Relaxed crystal structures

Ba4Ge2O (P21/m), relaxed in r2SCAN:
{"group": "P2_1/m", "cell": {"a": 7.909, "b": 7.438, "c": 8.542, "beta": 103.99}, "sites": [["Ba", "2e", 0.0587, 0.25, 0.3841], ["Ba", "2e", 0.5886, 0.25, 0.465], ["Ba", "4f", 0.2726, 0.501, 0.0637], ["Ge", "2e", 0.0084, 0.25, 0.7674], ["Ge", "2e", 0.3407, 0.25, 0.7454], ["O", "2e", 0.3155, 0.25, 0.259]]}

Ba4Sn2O (P21/m), relaxed in r2SCAN:
{"group": "P2_1/m", "cell": {"a": 8.376, "b": 7.613, "c": 8.923, "beta": 104.19}, "sites": [["Ba", "2e", 0.076, 0.25, 0.377], ["Ba", "2e", 0.5858, 0.25, 0.4387], ["Ba", "4f", 0.2723, 0.4974, 0.0656], ["Sn", "2e", -0.0019, 0.25, 0.7584], ["Sn", "2e", 0.3592, 0.25, 0.7425], ["O", "2e", 0.3152, 0.25, 0.251]]}

Ba4Si2O (P21/m), relaxed in r2SCAN:
{"group": "P2_1/m", "cell": {"a": 7.785, "b": 7.376, "c": 8.561, "beta": 104.05}, "sites": [["Ba", "2e", 0.0478, 0.25, 0.3797], ["Ba", "2e", 0.5866, 0.25, 0.4725], ["Ba", "4f", 0.2744, 0.502, 0.0665], ["Si", "2e", 0.0152, 0.25, 0.7666], ["Si", "2e", 0.3261, 0.25, 0.7434], ["O", "2e", 0.3135, 0.25, 0.2613]]}

Ra4Ge2O (P21/m), relaxed in r2SCAN:
{"group": "P2_1/m", "cell": {"a": 8.153, "b": 7.755, "c": 8.765, "beta": 104}, "sites": [["Ra", "2e", 0.06, 0.25, 0.3863], ["Ra", "2e", 0.589, 0.25, 0.4649], ["Ra", "4f", 0.2715, 0.501, 0.0633], ["Ge", "2e", 0.0114, 0.25, 0.768], ["Ge", "2e", 0.3405, 0.25, 0.7469], ["O", "2e", 0.3142, 0.25, 0.2574]]}

Sr4Ge2O (P21/m), relaxed in r2SCAN:
{"group": "P2_1/m", "cell": {"a": 7.6, "b": 7.084, "c": 8.181, "beta": 104.87}, "sites": [["Sr", "2e", 0.0835, 0.25, 0.3919], ["Sr", "2e", 0.5956, 0.25, 0.4549], ["Sr", "4f", 0.2712, 0.4944, 0.0621], ["Ge", "2e", -0.0017, 0.25, 0.7582], ["Ge", "2e", 0.3631, 0.25, 0.7525], ["O", "2e", 0.3187, 0.25, 0.2569]]}

Ca4Ge2O (P21/m), relaxed in r2SCAN:
{"group": "P2_1/m", "cell": {"a": 7.178, "b": 6.652, "c": 7.721, "beta": 104.99}, "sites": [["Ca", "2e", 0.0917, 0.25, 0.3925], ["Ca", "2e", 0.5947, 0.25, 0.4486], ["Ca", "4f", 0.271, 0.492, 0.0614], ["Ge", "2e", -0.0089, 0.25, 0.7531], ["Ge", "2e", 0.3723, 0.25, 0.753], ["O", "2e", 0.319, 0.25, 0.2545]]}
